Relaxed point defects in Pd5Fe3 (Cmmm)

Each is one defect in a periodic cell, named by the atoms that it adds and removes. Nearby atoms may have rearranged, and its site needn't be the most stable one. Unless it was free, the lattice is the bulk crystal's, which may come from another functional.

One Fe vacancy (Fe23Pd40, net moment 90.1 μB), relaxed in r2SCAN:
63
Lattice="7.5938 0 7.6319 -7.5938 -7.7695 0 -15.1876 -15.5391 -15.2638" pbc="T T T"
Fe -18.985 -21.336 -13.351
Fe -15.176 -17.449 -13.349
Pd -13.28 -13.603 -11.45
Pd -15.188 -15.539 -11.448
Fe -11.391 -15.539 -11.41
Pd -11.391 -11.654 -11.448
Pd -16.986 -19.423 -9.543
Pd -13.389 -19.425 -9.543
Fe -15.199 -17.449 -9.546
Pd -13.202 -15.539 -9.529
Pd -9.58 -15.539 -9.529
Fe -11.391 -13.576 -9.527
Pd -13.306 -17.482 -7.632
Fe -11.391 -15.539 -7.632
Pd -9.475 -13.596 -7.632
Pd -11.391 -11.655 -7.632
Fe -7.594 -11.654 -7.632
Fe -11.391 -17.503 -5.737
Pd -13.202 -15.539 -5.735
Pd -9.58 -15.539 -5.735
Fe -11.391 -13.576 -5.737
Fe -7.582 -13.629 -5.717
Pd -9.392 -11.653 -5.72
Pd -5.796 -11.655 -5.72
Fe -7.606 -9.679 -5.717
Fe -11.391 -15.539 -3.854
Pd -9.501 -17.475 -3.813
Pd -9.501 -13.603 -3.813
Fe -7.594 -11.654 -3.816
Pd -5.686 -9.705 -3.813
Pd -7.594 -7.77 -3.816
Pd -5.686 -5.834 -3.813
Pd -3.797 -3.885 -3.816
Fe -7.606 -13.629 -1.915
Pd -9.392 -11.655 -1.911
Pd -5.796 -11.653 -1.911
Fe -7.582 -9.679 -1.915
Fe -3.797 -9.742 -1.913
Pd -5.524 -7.77 -1.883
Pd -2.07 -7.77 -1.883
Fe -3.797 -5.797 -1.913
Pd -5.712 -13.596 0
Pd -5.673 -9.707 0
Pd -1.921 -9.707 0
Pd -7.559 -7.77 0
Pd -0.034 -7.77 0
Pd -5.673 -5.832 0
Pd -1.921 -5.832 0
Pd -3.797 -3.884 0
Fe 0 -3.885 0
Pd -1.881 -1.943 0
Fe -3.797 -9.742 1.913
Pd -5.524 -7.77 1.883
Pd -2.07 -7.77 1.883
Fe -0.012 -5.86 1.915
Pd -1.798 -3.886 1.911
Pd 1.798 -3.884 1.911
Pd -1.907 -9.705 3.813
Pd -1.907 -5.834 3.813
Fe 0 -3.885 3.816
Pd 1.907 -1.936 3.813
Fe 0.012 -5.86 5.717
Fe 3.797 -1.964 5.737

One Pd vacancy (Fe24Pd39, net moment 92.9 μB), relaxed in r2SCAN:
63
Lattice="7.5938 0 7.6319 -7.5938 -7.7695 0 -15.1876 -15.5391 -15.2638" pbc="T T T"
Fe -19.006 -21.345 -13.368
Fe -15.188 -17.445 -13.342
Pd -13.284 -17.478 -11.44
Pd -15.188 -15.539 -11.427
Pd -13.284 -13.601 -11.44
Pd -11.391 -11.654 -11.448
Pd -16.985 -19.431 -9.537
Pd -13.39 -19.431 -9.537
Fe -15.188 -17.451 -9.529
Pd -13.168 -15.539 -9.529
Pd -9.521 -15.539 -9.528
Fe -11.369 -13.576 -9.528
Pd -13.373 -21.386 -7.632
Pd -13.275 -17.478 -7.632
Fe -11.336 -15.539 -7.632
Pd -13.275 -13.6 -7.632
Pd -9.408 -13.617 -7.632
Pd -11.391 -11.654 -7.632
Fe -7.594 -11.622 -7.632
Pd -7.594 -7.77 -7.632
Fe -11.369 -17.502 -5.736
Pd -13.168 -15.539 -5.735
Pd -9.521 -15.539 -5.736
Fe -11.369 -13.576 -5.736
Fe -7.594 -13.633 -5.71
Pd -9.391 -11.661 -5.727
Pd -5.796 -11.661 -5.727
Fe -7.594 -9.682 -5.735
Pd -9.497 -17.478 -3.808
Pd -9.497 -13.601 -3.808
Fe -7.594 -11.654 -3.816
Pd -5.69 -9.708 -3.824
Pd -7.594 -7.77 -3.836
Fe -3.797 -7.77 -3.816
Pd -5.69 -5.831 -3.824
Pd -3.797 -3.885 -3.816
Fe -7.594 -13.627 -1.897
Pd -9.391 -11.647 -1.905
Pd -5.796 -11.647 -1.905
Fe -7.594 -9.675 -1.921
Fe -3.819 -9.733 -1.896
Pd -5.667 -7.77 -1.896
Pd -2.02 -7.77 -1.897
Fe -3.819 -5.806 -1.896
Pd -5.779 -9.692 0
Pd -1.912 -9.708 0
Fe -3.852 -7.77 0
Pd -1.912 -5.831 0
Pd -3.797 -3.885 0
Fe 0 -3.917 0
Pd -1.815 -1.922 0
Fe -3.819 -9.733 1.896
Pd -5.667 -7.77 1.896
Pd -2.02 -7.77 1.897
Fe 0 -5.857 1.897
Pd -1.798 -3.878 1.905
Pd 1.798 -3.878 1.905
Pd -1.903 -9.708 3.808
Pd -1.903 -5.831 3.808
Fe 0 -3.885 3.816
Fe 3.797 0 3.816
Fe 0 -5.864 5.71
Fe 3.819 -1.963 5.736
